Relaxed crystal structures

K3NaLi2(BO3)2 (C2), relaxed in PBE:
{"group": "C2", "cell": {"a": 8.696, "b": 5.986, "c": 7.436, "beta": 99.63}, "sites": [["K", "2a", 0, 0.54, 0], ["Na", "2b", 0, 0.5669, 0.5], ["K", "4c", 0.7802, 0.2079, 0.3489], ["Li", "4c", 0.9569, 0.0014, 0.143], ["B", "4c", 0.2053, 0.2015, 0.2247], ["O", "4c", 0.1699, 0.0302, 0.0967], ["O", "4c", 0.0826, 0.2913, 0.3032], ["O", "4c", 0.3575, 0.2787, 0.2802]]}
